Relaxed structures from a DFT study of Nb on Zr's site in free-standing monolayer 1T-ZrSe2

They can include metastable forms and reference structures, such as a clean host or a free molecule. Learned potentials proposed many of the starting structures, and made any amorphous part.

A slab (NbSe72Zr35, charge -1, net moment 4 μB), relaxed in r2SCAN+rVV10:
108
Lattice="22.7573 0 0 -11.3786 19.7084 0 0 0 19" pbc="T T F"
Se 1.863 1.08 7.897
Se 5.669 1.091 7.939
Se 9.474 1.093 7.942
Se 13.28 1.093 7.937
Se 17.09 1.091 7.932
Se 20.897 1.081 7.896
Se 0.001 4.358 7.94
Se 3.774 4.365 7.948
Se 7.574 4.372 7.941
Se 11.377 4.376 7.939
Se 15.182 4.374 7.935
Se 18.986 4.367 7.944
Se 5.678 7.654 7.944
Se 9.479 7.659 7.934
Se 13.278 7.66 7.933
Se 17.08 7.657 7.943
Se -3.787 10.947 7.938
Se -0.001 10.939 7.943
Se 3.787 10.945 7.933
Se 7.582 10.952 7.924
Se 11.379 10.955 7.915
Se 15.176 10.954 7.928
Se -1.901 14.237 7.935
Se 1.898 14.236 7.93
Se 5.692 14.249 7.921
Se -5.691 14.25 7.93
Se 9.486 14.259 7.909
Se 13.274 14.26 7.913
Se -7.603 17.535 7.917
Se -3.807 17.521 7.938
Se -0.002 17.519 7.933
Se 3.805 17.521 7.929
Se 7.604 17.536 7.91
Se 11.381 17.567 7.88
Se -1.885 7.649 7.953
Se 1.886 7.647 7.953
Nb -0.001 0 9.501
Zr 3.687 -0.001 9.502
Zr 7.538 0 9.506
Zr 11.379 0 9.5
Zr 15.221 0 9.497
Zr 19.071 0 9.499
Zr -1.843 3.191 9.515
Zr 1.843 3.191 9.515
Zr 5.648 3.261 9.498
Zr 9.469 3.275 9.499
Zr 13.288 3.274 9.494
Zr 17.107 3.262 9.49
Zr -3.768 6.527 9.514
Zr 0 6.522 9.538
Zr 3.768 6.527 9.517
Zr 7.569 6.563 9.498
Zr 11.379 6.57 9.497
Zr 15.187 6.565 9.494
Zr -1.899 9.837 9.516
Zr 1.899 9.837 9.513
Zr -5.69 9.855 9.499
Zr 5.69 9.855 9.495
Zr 9.48 9.872 9.479
Zr 13.277 9.873 9.48
Zr -3.81 13.145 9.503
Zr 0 13.139 9.495
Zr 3.81 13.145 9.494
Zr -7.612 13.184 9.485
Zr 7.612 13.183 9.479
Zr 11.378 13.188 9.46
Zr -5.73 16.447 9.514
Zr -1.91 16.434 9.504
Zr 1.91 16.434 9.498
Zr 5.73 16.447 9.504
Zr -9.537 16.517 9.488
Zr 9.536 16.518 9.482
Se 5.699 12.053 11.049
Se 9.492 12.059 11.042
Se 13.264 12.058 11.045
Se 0 2.141 11.12
Se 3.774 2.173 11.091
Se 7.575 2.19 11.072
Se 11.38 2.19 11.065
Se 15.184 2.189 11.064
Se 18.982 2.173 11.085
Se -1.895 5.45 11.086
Se 1.895 5.451 11.088
Se 5.688 5.463 11.075
Se 9.48 5.474 11.063
Se 13.278 5.473 11.06
Se 17.069 5.461 11.07
Se -3.796 8.756 11.069
Se 0.001 8.754 11.08
Se 3.796 8.758 11.069
Se 7.591 8.764 11.058
Se 11.378 8.769 11.05
Se 15.166 8.762 11.059
Se -1.897 12.049 11.062
Se 1.9 12.049 11.058
Se -5.699 12.051 11.055
Se -7.606 15.341 11.059
Se -3.802 15.334 11.064
Se 0.002 15.33 11.056
Se 3.803 15.333 11.056
Se 7.605 15.342 11.051
Se 11.377 15.348 11.06
Se -9.519 18.629 11.106
Se -5.711 18.619 11.071
Se -1.901 18.615 11.064
Se 1.903 18.614 11.058
Se 5.71 18.617 11.063
Se 9.517 18.627 11.103

A slab (NbSe72Zr35, charge -1, net moment 2 μB), relaxed in HSE06:
108
Lattice="22.7534 0 0 -11.3767 19.705 0 0 0 19" pbc="T T F"
Se 1.866 1.055 7.927
Se 5.68 1.091 7.925
Se 9.483 1.098 7.936
Se 13.278 1.098 7.95
Se 20.878 1.056 7.942
Se 3.77 4.359 7.947
Se 7.585 4.377 7.934
Se 11.382 4.381 7.949
Se 5.679 7.661 7.941
Se 9.483 7.668 7.938
Se 13.276 7.665 7.943
Se -3.787 10.94 7.941
Se -0.001 10.933 7.946
Se 3.787 10.946 7.944
Se 7.581 10.958 7.941
Se 11.378 10.958 7.927
Se 15.173 10.952 7.938
Se -5.687 14.239 7.928
Se -1.897 14.224 7.935
Se 1.901 14.227 7.943
Se 5.687 14.245 7.946
Se 9.474 14.255 7.925
Se 13.275 14.254 7.916
Se -7.58 17.533 7.911
Se -3.794 17.515 7.931
Se 0.005 17.517 7.938
Se 7.576 17.535 7.935
Se 11.37 17.543 7.867
Se 17.072 1.09 7.951
Se -0.005 4.336 7.964
Se 15.174 4.375 7.95
Se 18.982 4.356 7.966
Se -1.884 7.639 7.958
Se 1.878 7.642 7.952
Se 17.075 7.656 7.952
Se 3.799 17.518 7.953
Zr 7.58 0.001 9.488
Zr 11.378 0 9.502
Zr 15.177 0.001 9.513
Zr 18.979 0.002 9.515
Zr 1.839 3.176 9.529
Zr 20.911 3.176 9.545
Zr 5.662 3.283 9.481
Zr 9.472 3.29 9.502
Zr 13.278 3.29 9.515
Zr 17.087 3.286 9.504
Zr -3.766 6.526 9.516
Zr 0 6.52 9.543
Zr 3.767 6.526 9.501
Zr 7.573 6.575 9.487
Zr 11.377 6.58 9.503
Zr 15.18 6.576 9.5
Zr -1.899 9.83 9.513
Zr 1.898 9.83 9.512
Zr -5.689 9.853 9.502
Zr 5.688 9.853 9.5
Zr 9.478 9.875 9.488
Zr 13.275 9.877 9.489
Zr -3.804 13.13 9.502
Zr 0 13.125 9.497
Zr 3.804 13.13 9.513
Zr -7.611 13.18 9.487
Zr 7.611 13.179 9.499
Zr 11.376 13.186 9.46
Zr -5.712 16.421 9.497
Zr -1.903 16.415 9.487
Zr 1.902 16.415 9.5
Zr 5.711 16.422 9.524
Zr -9.537 16.53 9.459
Zr 9.532 16.531 9.474
Nb -11.372 19.7 9.501
Zr -7.598 19.702 9.489
Se 7.579 2.187 11.05
Se 9.498 12.063 11.049
Se 13.261 12.066 11.045
Se -7.603 15.349 11.037
Se 11.383 15.37 11.039
Se 0.008 2.159 11.133
Se 3.8 2.17 11.069
Se 11.373 2.188 11.064
Se 15.171 2.19 11.071
Se 18.959 2.172 11.091
Se 1.903 5.449 11.076
Se -1.898 5.452 11.087
Se 5.69 5.462 11.056
Se 9.475 5.479 11.058
Se 13.273 5.482 11.067
Se 17.063 5.466 11.074
Se 0 8.748 11.075
Se 3.796 8.747 11.059
Se -3.796 8.753 11.065
Se 7.59 8.76 11.056
Se 11.376 8.773 11.054
Se 15.164 8.764 11.062
Se -1.899 12.04 11.059
Se 1.894 12.037 11.063
Se 5.698 12.044 11.058
Se -5.698 12.05 11.051
Se -3.796 15.33 11.052
Se -0.005 15.324 11.053
Se 3.791 15.326 11.069
Se 7.609 15.346 11.055
Se -9.502 18.649 11.065
Se -5.696 18.614 11.052
Se -1.903 18.608 11.053
Se 1.893 18.607 11.065
Se 5.694 18.615 11.079
Se 9.509 18.647 11.077

A slab (NbSe72Zr35, charge -2, net moment 3 μB), relaxed in r2SCAN+rVV10:
108
Lattice="22.7573 0 0 -11.3786 19.7084 0 0 0 19" pbc="T T F"
Se 1.863 1.07 7.894
Se 5.671 1.081 7.943
Se 9.473 1.088 7.948
Se 13.277 1.088 7.938
Se 17.087 1.083 7.922
Se 20.9 1.072 7.884
Se 0.003 4.358 7.92
Se 3.776 4.366 7.934
Se 7.579 4.374 7.936
Se 11.375 4.377 7.938
Se 15.176 4.377 7.924
Se 18.984 4.368 7.922
Se -1.886 7.658 7.94
Se 1.889 7.655 7.942
Se 5.683 7.661 7.941
Se 9.479 7.666 7.94
Se 13.275 7.668 7.939
Se 17.074 7.666 7.938
Se 3.79 10.951 7.944
Se 7.586 10.955 7.942
Se 11.38 10.957 7.938
Se 15.172 10.96 7.949
Se 5.693 14.245 7.943
Se 9.486 14.253 7.935
Se 13.276 14.256 7.944
Se -7.6 17.526 7.939
Se 3.804 17.512 7.941
Se 7.605 17.524 7.921
Se 11.384 17.555 7.892
Se -0.001 10.947 7.952
Se -3.79 10.955 7.951
Se -5.693 14.248 7.96
Se -1.902 14.236 7.961
Se 1.897 14.234 7.952
Se -3.808 17.513 7.96
Se -0.004 17.513 7.951
Zr 7.538 0.001 9.516
Zr 11.379 -0.001 9.508
Zr 15.221 0 9.496
Zr 19.073 0 9.49
Zr 1.84 3.187 9.499
Zr 20.912 3.19 9.49
Zr 5.647 3.26 9.483
Zr 9.468 3.274 9.499
Zr 13.287 3.273 9.489
Zr 17.106 3.263 9.465
Zr -3.769 6.528 9.495
Zr 0 6.521 9.519
Zr 3.769 6.527 9.503
Zr 7.569 6.562 9.497
Zr 11.379 6.57 9.497
Zr 15.187 6.564 9.49
Zr -1.899 9.836 9.516
Zr 1.899 9.836 9.513
Zr -5.69 9.854 9.507
Zr 5.69 9.854 9.504
Zr 9.479 9.871 9.498
Zr 13.277 9.872 9.5
Zr -3.808 13.144 9.527
Zr 0.001 13.138 9.518
Zr 3.81 13.144 9.513
Zr -7.609 13.181 9.518
Zr 7.612 13.182 9.505
Zr 11.378 13.186 9.486
Zr -5.729 16.447 9.543
Zr -1.91 16.434 9.527
Zr 1.91 16.434 9.515
Zr 5.728 16.446 9.521
Zr -9.537 16.515 9.511
Zr 9.536 16.52 9.5
Zr -7.695 19.706 9.51
Nb 11.377 19.702 9.5
Se -0.004 2.149 11.103
Se 3.772 2.182 11.08
Se 7.571 2.196 11.069
Se 11.382 2.195 11.065
Se 15.189 2.194 11.053
Se 18.982 2.179 11.064
Se -1.895 5.449 11.062
Se 1.892 5.45 11.067
Se 5.684 5.461 11.064
Se 9.479 5.473 11.061
Se 13.28 5.471 11.056
Se 17.073 5.457 11.053
Se -3.794 8.746 11.066
Se 0.001 8.746 11.073
Se 3.794 8.751 11.066
Se 7.588 8.757 11.066
Se 11.378 8.761 11.062
Se 15.169 8.753 11.066
Se -5.697 12.042 11.078
Se -1.896 12.038 11.078
Se 1.901 12.04 11.072
Se 5.696 12.046 11.067
Se 9.49 12.054 11.066
Se 13.262 12.052 11.071
Se -7.608 15.342 11.086
Se -3.799 15.332 11.091
Se 0.005 15.33 11.078
Se 3.803 15.333 11.074
Se 7.604 15.344 11.07
Se 11.375 15.35 11.083
Se -9.522 18.635 11.116
Se -5.713 18.626 11.085
Se -1.899 18.62 11.077
Se 1.906 18.619 11.066
Se 5.712 18.625 11.063
Se 9.513 18.635 11.108

A slab (NbSe72Zr35, charge -2, net moment 1 μB), relaxed in r2SCAN+rVV10:
108
Lattice="22.7573 0 0 -11.3786 19.7084 0 0 0 19" pbc="T T F"
Se 1.846 1.08 7.924
Se 5.662 1.085 7.945
Se 9.473 1.086 7.936
Se 13.281 1.086 7.93
Se 17.09 1.081 7.914
Se 20.903 1.071 7.874
Se 0.016 4.368 7.915
Se 3.784 4.37 7.928
Se 7.579 4.375 7.927
Se 11.38 4.376 7.926
Se 15.183 4.373 7.917
Se 18.987 4.368 7.916
Se -1.886 7.659 7.934
Se 1.896 7.658 7.936
Se 5.688 7.659 7.931
Se 9.483 7.663 7.932
Se 13.279 7.664 7.927
Se 17.079 7.664 7.933
Se -0.003 10.947 7.941
Se 3.793 10.948 7.932
Se -3.79 10.954 7.941
Se 7.589 10.951 7.93
Se 11.38 10.956 7.928
Se 15.175 10.96 7.939
Se -1.904 14.237 7.948
Se 1.895 14.235 7.94
Se 5.694 14.236 7.935
Se 9.487 14.246 7.928
Se -5.696 14.251 7.949
Se 13.27 14.262 7.946
Se -7.616 17.535 7.947
Se -3.813 17.515 7.948
Se -0.004 17.512 7.938
Se 3.803 17.511 7.931
Se 7.604 17.51 7.913
Se 11.366 17.569 7.924
Nb 0.001 -0.001 9.499
Zr 3.687 0.005 9.526
Zr 7.537 -0.001 9.505
Zr 11.379 0 9.497
Zr 15.22 0 9.491
Zr -1.839 3.195 9.474
Zr 1.882 3.259 9.499
Zr 5.669 3.265 9.49
Zr 9.477 3.272 9.485
Zr 13.291 3.272 9.481
Zr 17.109 3.261 9.465
Zr -3.769 6.526 9.494
Zr -0.006 6.542 9.508
Zr 3.786 6.558 9.498
Zr 7.581 6.563 9.495
Zr 11.384 6.566 9.491
Zr 15.19 6.561 9.482
Zr -1.904 9.843 9.513
Zr 1.893 9.847 9.501
Zr -5.69 9.854 9.501
Zr 5.689 9.854 9.497
Zr 9.485 9.861 9.495
Zr 13.282 9.865 9.487
Zr -3.812 13.146 9.517
Zr -0.005 13.142 9.505
Zr 3.798 13.145 9.499
Zr 7.593 13.15 9.498
Zr -7.61 13.181 9.507
Zr 11.385 13.166 9.491
Zr -5.731 16.447 9.533
Zr -1.913 16.436 9.515
Zr 1.902 16.435 9.51
Zr 5.71 16.442 9.506
Zr 9.496 16.448 9.5
Zr 13.217 16.512 9.527
Zr 7.692 19.703 9.472
Se 15.19 2.192 11.049
Se 13.281 5.47 11.049
Se 0.014 2.139 11.076
Se 3.776 2.198 11.085
Se 7.576 2.197 11.065
Se 11.381 2.195 11.057
Se 18.994 2.171 11.053
Se -1.891 5.446 11.055
Se 1.893 5.462 11.07
Se 5.685 5.472 11.061
Se 9.482 5.472 11.055
Se 17.074 5.456 11.051
Se -3.795 8.748 11.062
Se 0.001 8.752 11.07
Se 3.79 8.756 11.065
Se 7.584 8.759 11.062
Se 11.38 8.759 11.056
Se 15.168 8.753 11.059
Se -5.7 12.045 11.068
Se -1.899 12.044 11.071
Se 1.896 12.044 11.064
Se 5.69 12.047 11.064
Se 9.482 12.048 11.061
Se 13.263 12.048 11.066
Se -7.608 15.34 11.084
Se -3.803 15.335 11.081
Se -0.002 15.331 11.069
Se 3.799 15.332 11.068
Se 7.593 15.337 11.069
Se 11.363 15.339 11.085
Se -9.523 18.637 11.126
Se -5.71 18.627 11.084
Se -1.902 18.622 11.066
Se 1.904 18.621 11.059
Se 5.716 18.622 11.052
Se 9.533 18.627 11.075

A slab (NbSe72Zr35, charge -2, net moment 3 μB), relaxed in HSE06:
108
Lattice="22.7534 0 0 -11.3767 19.705 0 0 0 19" pbc="T T F"
Se 1.872 1.079 7.881
Se 5.665 1.083 7.936
Se 9.471 1.087 7.939
Se 13.279 1.087 7.935
Se 17.088 1.082 7.927
Se 20.884 1.079 7.879
Se 0.002 4.353 7.926
Se 3.771 4.365 7.934
Se 7.573 4.373 7.929
Se 11.375 4.377 7.93
Se 15.178 4.374 7.922
Se 18.984 4.365 7.927
Se -1.882 7.652 7.941
Se 1.885 7.651 7.944
Se 5.677 7.661 7.938
Se 9.477 7.665 7.931
Se 13.274 7.666 7.929
Se 17.075 7.662 7.934
Se 0.001 10.943 7.947
Se 3.788 10.95 7.942
Se -3.787 10.952 7.941
Se 7.581 10.958 7.937
Se 11.376 10.959 7.927
Se 15.171 10.959 7.937
Se -5.693 14.249 7.946
Se -1.901 14.235 7.949
Se 1.9 14.233 7.947
Se 5.693 14.248 7.942
Se 9.482 14.256 7.931
Se 13.271 14.258 7.933
Se -7.606 17.529 7.93
Se -3.81 17.511 7.947
Se -0.001 17.51 7.942
Se 3.809 17.51 7.941
Se 7.607 17.527 7.924
Se 11.378 17.542 7.877
Zr 3.656 -0.002 9.503
Zr 7.526 0.001 9.5
Zr 11.377 0 9.495
Zr 15.228 0 9.493
Zr 19.097 0 9.494
Zr -1.829 3.166 9.496
Zr 1.827 3.165 9.5
Zr 5.64 3.257 9.473
Zr 9.464 3.273 9.483
Zr 13.287 3.272 9.478
Zr 17.111 3.259 9.463
Zr -3.763 6.519 9.492
Zr 0.001 6.514 9.522
Zr 3.763 6.518 9.498
Zr 7.566 6.561 9.483
Zr 11.377 6.569 9.486
Zr 15.186 6.563 9.478
Zr -1.899 9.833 9.508
Zr 1.899 9.833 9.509
Zr -5.689 9.854 9.493
Zr 5.689 9.853 9.496
Zr 9.477 9.872 9.482
Zr 13.275 9.874 9.481
Zr -3.81 13.144 9.511
Zr 0.001 13.137 9.504
Zr 3.811 13.143 9.509
Zr -7.614 13.189 9.499
Zr 7.615 13.188 9.497
Zr 11.376 13.192 9.471
Zr -5.736 16.449 9.527
Zr -1.912 16.433 9.512
Zr 1.911 16.433 9.508
Zr 5.734 16.447 9.521
Zr -9.55 16.538 9.501
Zr 9.548 16.54 9.498
Nb 11.378 19.697 9.499
Se 11.378 2.196 11.048
Se 15.186 2.195 11.044
Se 9.477 5.472 11.044
Se 13.277 5.472 11.041
Se 17.069 5.457 11.043
Se 11.376 8.762 11.043
Se 15.165 8.755 11.047
Se 9.492 12.054 11.049
Se 13.26 12.053 11.05
Se -0.002 2.16 11.116
Se 3.77 2.179 11.072
Se 7.569 2.195 11.052
Se 18.981 2.178 11.064
Se -1.896 5.449 11.059
Se 1.894 5.449 11.063
Se 5.684 5.458 11.051
Se -3.795 8.747 11.052
Se 0 8.747 11.064
Se 3.795 8.749 11.056
Se 7.589 8.756 11.05
Se -5.698 12.043 11.055
Se -1.898 12.04 11.06
Se 1.899 12.041 11.06
Se 5.698 12.045 11.055
Se -7.605 15.339 11.066
Se -3.801 15.331 11.068
Se 0.001 15.328 11.06
Se 3.802 15.332 11.064
Se 7.605 15.34 11.062
Se 11.376 15.35 11.071
Se -9.507 18.624 11.123
Se -5.711 18.622 11.066
Se -1.902 18.618 11.056
Se 1.904 18.618 11.053
Se 5.71 18.622 11.059
Se 9.503 18.625 11.119

A slab (NbSe72Zr35, charge +1), relaxed in rev-vdW-DF2:
108
Lattice="22.6628 0 0 -11.3314 19.6266 0 0 0 19" pbc="T T F"
Se 5.639 1.111 7.898
Se 9.425 1.106 7.927
Se 13.21 1.104 7.926
Se 16.997 1.093 7.91
Se 20.83 1.056 7.939
Se 0.016 4.323 7.925
Se 3.766 4.354 7.935
Se 7.553 4.357 7.942
Se 11.331 4.375 7.947
Se 15.114 4.357 7.936
Se 18.899 4.361 7.922
Se -1.889 7.616 7.911
Se 1.875 7.621 7.909
Se 5.674 7.635 7.925
Se 9.438 7.637 7.947
Se 13.216 7.634 7.95
Se 16.978 7.636 7.925
Se -3.784 10.887 7.901
Se -0.002 10.907 7.889
Se 3.783 10.895 7.901
Se 7.574 10.92 7.923
Se 11.332 10.904 7.95
Se 15.086 10.919 7.924
Se -5.683 14.167 7.898
Se -1.901 14.184 7.881
Se 1.891 14.186 7.887
Se 5.669 14.183 7.905
Se 9.467 14.209 7.942
Se 13.18 14.195 7.918
Se -7.578 17.433 7.902
Se 7.596 17.42 7.918
Se -3.778 17.474 7.895
Se 0.005 17.459 7.899
Se 3.79 17.473 7.904
Se 11.334 17.532 7.916
Se 1.801 1.052 7.956
Zr 3.832 0.042 9.446
Zr 18.919 0.044 9.447
Zr 11.357 0.02 9.5
Zr -1.862 3.229 9.509
Zr 5.655 3.297 9.524
Zr 9.419 3.278 9.533
Zr 13.218 3.269 9.523
Zr 16.982 3.282 9.506
Zr -3.752 6.497 9.502
Zr 3.769 6.514 9.49
Zr 11.343 6.522 9.535
Zr -0.001 6.561 9.497
Zr 7.564 6.563 9.524
Zr 15.113 6.559 9.527
Zr -5.648 9.783 9.501
Zr -1.906 9.816 9.481
Zr 1.892 9.815 9.477
Zr 5.635 9.798 9.497
Zr 9.447 9.807 9.534
Zr 13.199 9.814 9.536
Zr -7.525 13.032 9.502
Zr 7.539 13.046 9.489
Zr -3.769 13.103 9.463
Zr 0.01 13.063 9.463
Zr 3.783 13.108 9.472
Zr 11.321 13.093 9.546
Zr -9.401 16.285 9.501
Zr -1.885 16.349 9.468
Zr -5.668 16.368 9.452
Zr 1.866 16.356 9.475
Zr 5.652 16.379 9.48
Nb 11.431 19.449 9.505
Zr -3.739 19.619 9.511
Zr 3.802 19.618 9.518
Zr 1.836 3.262 9.555
Zr 9.381 16.327 9.564
Se -3.779 15.264 11.05
Se 0.003 2.115 11.07
Se 3.777 2.132 11.088
Se 18.905 2.144 11.083
Se 7.546 2.18 11.097
Se 11.337 2.169 11.1
Se 15.123 2.187 11.095
Se -1.896 5.442 11.085
Se 17.011 5.442 11.095
Se 1.886 5.455 11.095
Se 5.638 5.454 11.1
Se 9.434 5.456 11.113
Se 13.217 5.454 11.112
Se -3.773 8.742 11.08
Se 0.001 8.717 11.068
Se 3.771 8.742 11.076
Se 7.539 8.726 11.1
Se 11.329 8.739 11.119
Se 15.125 8.722 11.102
Se -5.667 12.022 11.078
Se -1.887 12.001 11.052
Se 1.876 12.001 11.055
Se 5.662 12.018 11.075
Se 9.418 12.009 11.105
Se 13.233 12.005 11.103
Se -7.552 15.309 11.084
Se -0.001 15.273 11.054
Se 3.779 15.265 11.06
Se 7.547 15.297 11.107
Se 11.353 15.275 11.101
Se -5.705 18.529 11.061
Se -1.911 18.526 11.077
Se 1.881 18.53 11.077
Se 5.677 18.541 11.071
Se -9.519 18.574 11.09
Se 9.519 18.592 11.052

A slab (NbSe72Zr35, net moment 1 μB), relaxed in rev-vdW-DF2:
108
Lattice="22.6628 0 0 -11.3314 19.6266 0 0 0 19" pbc="T T F"
Se 1.822 1.046 7.926
Se 5.644 1.087 7.914
Se 9.437 1.095 7.922
Se 13.228 1.094 7.925
Se 17.02 1.089 7.925
Se 20.843 1.052 7.944
Se -0.001 4.336 7.911
Se 3.76 4.341 7.922
Se 18.899 4.342 7.925
Se 7.548 4.355 7.928
Se 11.331 4.362 7.935
Se 15.116 4.357 7.934
Se -1.887 7.617 7.916
Se 1.886 7.618 7.916
Se 5.662 7.625 7.923
Se 9.443 7.632 7.93
Se 13.22 7.632 7.935
Se 16.997 7.625 7.925
Se -3.782 10.898 7.909
Se 0.003 10.897 7.907
Se 3.781 10.901 7.912
Se 7.559 10.909 7.922
Se 11.334 10.912 7.927
Se 15.102 10.908 7.922
Se -5.676 14.177 7.909
Se -1.89 14.176 7.903
Se 1.896 14.175 7.906
Se 5.675 14.184 7.915
Se 9.452 14.199 7.92
Se 13.212 14.195 7.914
Se -7.569 17.455 7.898
Se -3.784 17.452 7.909
Se 0.002 17.453 7.909
Se 3.791 17.453 7.916
Se 7.576 17.459 7.909
Se 11.336 17.527 7.925
Zr 3.768 0 9.492
Zr 7.553 0.001 9.496
Zr 11.333 0 9.5
Zr 15.114 -0.001 9.505
Zr 18.899 0.002 9.505
Zr 1.867 3.238 9.505
Zr 5.648 3.265 9.502
Zr 9.436 3.274 9.515
Zr 13.22 3.271 9.514
Zr 17.004 3.268 9.516
Zr 20.779 3.256 9.51
Zr -3.772 6.537 9.502
Zr 0.002 6.525 9.501
Zr 3.769 6.527 9.502
Zr 7.545 6.543 9.505
Zr 11.328 6.544 9.516
Zr 15.108 6.542 9.515
Zr -5.665 9.811 9.5
Zr -1.885 9.81 9.487
Zr 1.893 9.805 9.495
Zr 5.665 9.813 9.501
Zr 9.438 9.82 9.506
Zr 13.215 9.819 9.514
Zr -7.555 13.084 9.499
Zr -3.776 13.086 9.483
Zr 0.005 13.081 9.484
Zr 3.786 13.084 9.495
Zr 7.563 13.099 9.498
Zr 11.327 13.102 9.502
Zr -9.448 16.362 9.491
Zr -5.675 16.361 9.483
Zr -1.89 16.354 9.485
Zr 1.893 16.354 9.485
Zr 5.681 16.362 9.499
Zr 9.46 16.389 9.504
Nb -11.324 19.62 9.502
Se -0.007 2.101 11.078
Se 3.759 2.164 11.093
Se 7.542 2.173 11.085
Se 11.331 2.174 11.091
Se 15.116 2.175 11.091
Se 18.901 2.17 11.102
Se -1.883 5.433 11.086
Se 1.879 5.427 11.084
Se 5.656 5.443 11.087
Se 17.006 5.449 11.091
Se 9.435 5.452 11.094
Se 13.221 5.451 11.097
Se -3.772 8.721 11.078
Se -0.002 8.714 11.074
Se 3.771 8.718 11.08
Se 7.551 8.725 11.089
Se 11.328 8.729 11.094
Se 15.114 8.727 11.09
Se -5.666 12.004 11.076
Se -1.889 11.994 11.065
Se 1.887 11.995 11.07
Se 5.668 12.002 11.079
Se 9.444 12.008 11.085
Se 13.219 12.008 11.085
Se -7.568 15.287 11.075
Se -3.784 15.269 11.065
Se 0.001 15.265 11.065
Se 3.784 15.272 11.073
Se 7.57 15.285 11.082
Se 11.336 15.289 11.092
Se -5.69 18.537 11.075
Se -1.897 18.532 11.075
Se 1.893 18.532 11.078
Se 5.686 18.541 11.086
Se -9.512 18.576 11.059
Se 9.508 18.58 11.077

A slab (NbSe72Zr35, charge -1, net moment 2 μB), relaxed in rev-vdW-DF2:
108
Lattice="22.6628 0 0 -11.3314 19.6266 0 0 0 19" pbc="T T F"
Se 1.824 1.05 7.915
Se 20.837 1.049 7.916
Se 5.643 1.083 7.915
Se 9.435 1.09 7.92
Se 13.226 1.09 7.921
Se 17.019 1.083 7.917
Se 0.001 4.329 7.921
Se 3.759 4.341 7.928
Se 18.904 4.341 7.928
Se 7.546 4.352 7.92
Se 11.332 4.36 7.923
Se 15.118 4.352 7.92
Se -1.88 7.617 7.928
Se 1.88 7.617 7.928
Se 5.655 7.626 7.921
Se 9.441 7.633 7.914
Se 13.222 7.632 7.914
Se 17.007 7.626 7.92
Se -3.773 10.901 7.922
Se 0 10.893 7.929
Se 3.773 10.902 7.923
Se 7.553 10.91 7.914
Se 11.331 10.915 7.907
Se 15.11 10.91 7.914
Se -5.668 14.183 7.913
Se -1.892 14.17 7.921
Se 1.892 14.17 7.921
Se 5.668 14.183 7.915
Se 9.447 14.2 7.9
Se 13.216 14.199 7.899
Se -3.783 17.448 7.918
Se 0.001 17.447 7.919
Se 3.784 17.448 7.919
Se -7.564 17.462 7.897
Se 7.565 17.461 7.899
Se 11.331 17.51 7.896
Nb 0.004 -0.001 9.501
Zr 3.759 -0.001 9.498
Zr 7.545 0 9.5
Zr 11.333 0 9.5
Zr 15.121 0 9.501
Zr 18.907 0.001 9.5
Zr 1.861 3.209 9.517
Zr 20.799 3.21 9.516
Zr 5.642 3.269 9.502
Zr 9.434 3.277 9.504
Zr 13.225 3.276 9.505
Zr 17.017 3.27 9.502
Zr -3.757 6.517 9.51
Zr 0 6.5 9.523
Zr 3.757 6.516 9.51
Zr 7.543 6.549 9.492
Zr 11.332 6.551 9.497
Zr 15.119 6.55 9.492
Zr -5.666 9.814 9.5
Zr -1.888 9.794 9.515
Zr 1.888 9.794 9.515
Zr 5.666 9.814 9.501
Zr 9.443 9.832 9.486
Zr 13.219 9.834 9.486
Zr -3.788 13.077 9.509
Zr 0 13.076 9.504
Zr 3.788 13.078 9.509
Zr 7.575 13.11 9.492
Zr 11.331 13.127 9.478
Zr 15.088 13.111 9.491
Zr -9.47 16.416 9.482
Zr -5.688 16.357 9.498
Zr -1.897 16.35 9.496
Zr 1.895 16.351 9.497
Zr 5.687 16.357 9.499
Zr 9.469 16.417 9.485
Se 0.001 2.117 11.104
Se 3.768 2.164 11.101
Se 7.548 2.179 11.081
Se 11.332 2.179 11.082
Se 15.116 2.179 11.082
Se 18.897 2.164 11.102
Se -1.885 5.427 11.101
Se 1.885 5.427 11.101
Se 5.663 5.444 11.087
Se 16.999 5.444 11.087
Se 9.439 5.457 11.08
Se 13.223 5.457 11.08
Se -3.778 8.717 11.087
Se 0 8.711 11.094
Se 3.779 8.717 11.087
Se 7.558 8.725 11.079
Se 11.331 8.734 11.073
Se 15.105 8.725 11.078
Se -5.676 12.001 11.08
Se -1.891 11.994 11.087
Se 1.891 11.994 11.087
Se 5.676 12.001 11.081
Se 9.451 12.01 11.073
Se 13.212 12.01 11.073
Se -7.572 15.286 11.072
Se -3.786 15.275 11.08
Se 0 15.267 11.078
Se 3.787 15.275 11.081
Se 7.573 15.287 11.074
Se 11.333 15.297 11.079
Se -5.689 18.544 11.083
Se -1.896 18.537 11.08
Se 1.895 18.537 11.08
Se 5.688 18.544 11.084
Se -9.506 18.577 11.084
Se 9.506 18.577 11.085
